Relaxed crystal structures

Er2TeS2 (Immm), relaxed in r2SCAN+rVV10:
{"group": "Immm", "cell": {"a": 4.122, "b": 5.285, "c": 13.21}, "sites": [["Er", "4i", 0, 0, 0.1674], ["Te", "2b", 0, 0.5, 0.5], ["S", "4j", 0.5, 0, 0.2991]]}

Li2ZnS2 (P3m1), relaxed in r2SCAN+rVV10:
{"group": "P3m1", "cell": {"a": 3.869, "c": 6.27}, "sites": [["Li", "1a", 0, 0, 0.98], ["Li", "1b", "1/3", "2/3", 0.6822], ["Zn", "1c", "2/3", "1/3", 0.4097], ["S", "1b", "1/3", "2/3", 0.2812], ["S", "1c", "2/3", "1/3", 0.7841]]}

Li2MgS2 (P-3m1), relaxed in r2SCAN+rVV10:
{"group": "P-3m1", "cell": {"a": 3.831, "c": 6.262}, "sites": [["Li", "2d", "1/3", "2/3", 0.6298], ["Mg", "1a", 0, 0, 0], ["S", "2d", "1/3", "2/3", 0.2328]]}

Li2MgS2 (P-3m1), relaxed in r2SCAN+rVV10:
{"group": "P-3m1", "cell": {"a": 3.828, "c": 12.525}, "sites": [["Li", "2d", "1/3", "2/3", 0.4312], ["Li", "2c", 0, 0, 0.3023], ["Mg", "2d", "2/3", "1/3", 0.1172], ["S", "1a", 0, 0, 0], ["S", "2d", "1/3", "2/3", 0.2331], ["S", "1b", 0, 0, 0.5]]}

Li2BeS2 (P-4m2), relaxed in r2SCAN+rVV10:
{"group": "P-4m2", "cell": {"a": 3.713, "c": 10.545}, "sites": [["Li", "2g", 0, 0.5, 0.3662], ["Li", "2g", 0, 0.5, 0.646], ["Be", "2g", 0, 0.5, 0.1064], ["S", "1a", 0, 0, 0], ["S", "2f", 0.5, 0.5, 0.2186], ["S", "1d", 0, 0, 0.5]]}

Al2SeS2 (I41md), relaxed in r2SCAN+rVV10:
{"group": "I4_1md", "cell": {"a": 6.823, "c": 10.311}, "sites": [["Al", "8b", 0, 0.275, 0], ["S", "8b", 0, 0.2468, 0.781], ["Se", "4a", 0, 0, 0.135]]}

B2SeS2 (I41md), relaxed in r2SCAN+rVV10:
{"group": "I4_1md", "cell": {"a": 5.993, "c": 8.755}, "sites": [["B", "8b", 0, 0.2765, 0], ["S", "8b", 0, 0.2363, 0.783], ["Se", "4a", 0, 0, 0.1349]]}

Na2MgS2 (P3m1), relaxed in r2SCAN+rVV10:
{"group": "P3m1", "cell": {"a": 4.3, "c": 6.564}, "sites": [["Na", "1a", 0, 0, 0.97], ["Na", "1b", "1/3", "2/3", 0.6673], ["Mg", "1c", "2/3", "1/3", 0.3668], ["S", "1b", "1/3", "2/3", 0.2488], ["S", "1c", "2/3", "1/3", 0.7414]]}
